Relaxed crystal structures

NaLiPd (Pnma), relaxed in r2SCAN:
{"group": "Pnma", "cell": {"a": 6.758, "b": 4.313, "c": 7.589}, "sites": [["Na", "4c", -0.0174, 0.25, 0.178], ["Li", "4c", 0.2203, 0.25, 0.639], ["Pd", "4c", 0.3726, 0.25, 0.9563]]}

NaPdGa (Pnma), relaxed in r2SCAN:
{"group": "Pnma", "cell": {"a": 7.619, "b": 4.342, "c": 6.791}, "sites": [["Na", "4c", 0.0133, 0.25, 0.1627], ["Ga", "4c", 0.1879, 0.25, 0.6143], ["Pd", "4c", 0.3601, 0.25, 0.9283]]}

MgPdIn (Pnma), relaxed in r2SCAN:
{"group": "Pnma", "cell": {"a": 5.777, "b": 4.362, "c": 8.837}, "sites": [["Mg", "4c", 0.0463, 0.25, 0.2047], ["In", "4c", 0.1904, 0.25, 0.5475], ["Pd", "4c", 0.2305, 0.25, 0.854]]}

MgPdAl (Pnma), relaxed in PBE:
{"group": "Pnma", "cell": {"a": 6.196, "b": 4.136, "c": 8.007}, "sites": [["Mg", "4c", 0.0413, 0.25, 0.169], ["Al", "4c", 0.1483, 0.25, 0.5432], ["Pd", "4c", 0.2642, 0.25, 0.8533]]}

LiPdSi (Cmcm), relaxed in PBE:
{"group": "Cmcm", "cell": {"a": 4.299, "b": 7.451, "c": 5.166}, "sites": [["Li", "4a", 0, 0, 0], ["Pd", "4c", 0, 0.3614, 0.25], ["Si", "4c", 0, 0.6884, 0.25]]}

Mg2Pd (Pnma), relaxed in PBE:
{"group": "Pnma", "cell": {"a": 5.719, "b": 4.463, "c": 8.458}, "sites": [["Mg", "4c", 0.057, 0.25, 0.2063], ["Mg", "4c", 0.1711, 0.25, 0.5592], ["Pd", "4c", 0.1928, 0.25, 0.8818]]}

LiMgPd (Pnma), relaxed in PBE:
{"group": "Pnma", "cell": {"a": 5.445, "b": 4.387, "c": 8.171}, "sites": [["Li", "4c", 0.0482, 0.25, 0.2292], ["Mg", "4c", 0.1728, 0.25, 0.5763], ["Pd", "4c", 0.1686, 0.25, 0.9093]]}

CaPdSi (Pnma), relaxed in PBE:
{"group": "Pnma", "cell": {"a": 7.173, "b": 4.412, "c": 7.293}, "sites": [["Ca", "4c", 0.0066, 0.25, 0.19], ["Si", "4c", 0.1801, 0.25, 0.5861], ["Pd", "4c", 0.3167, 0.25, 0.9086]]}
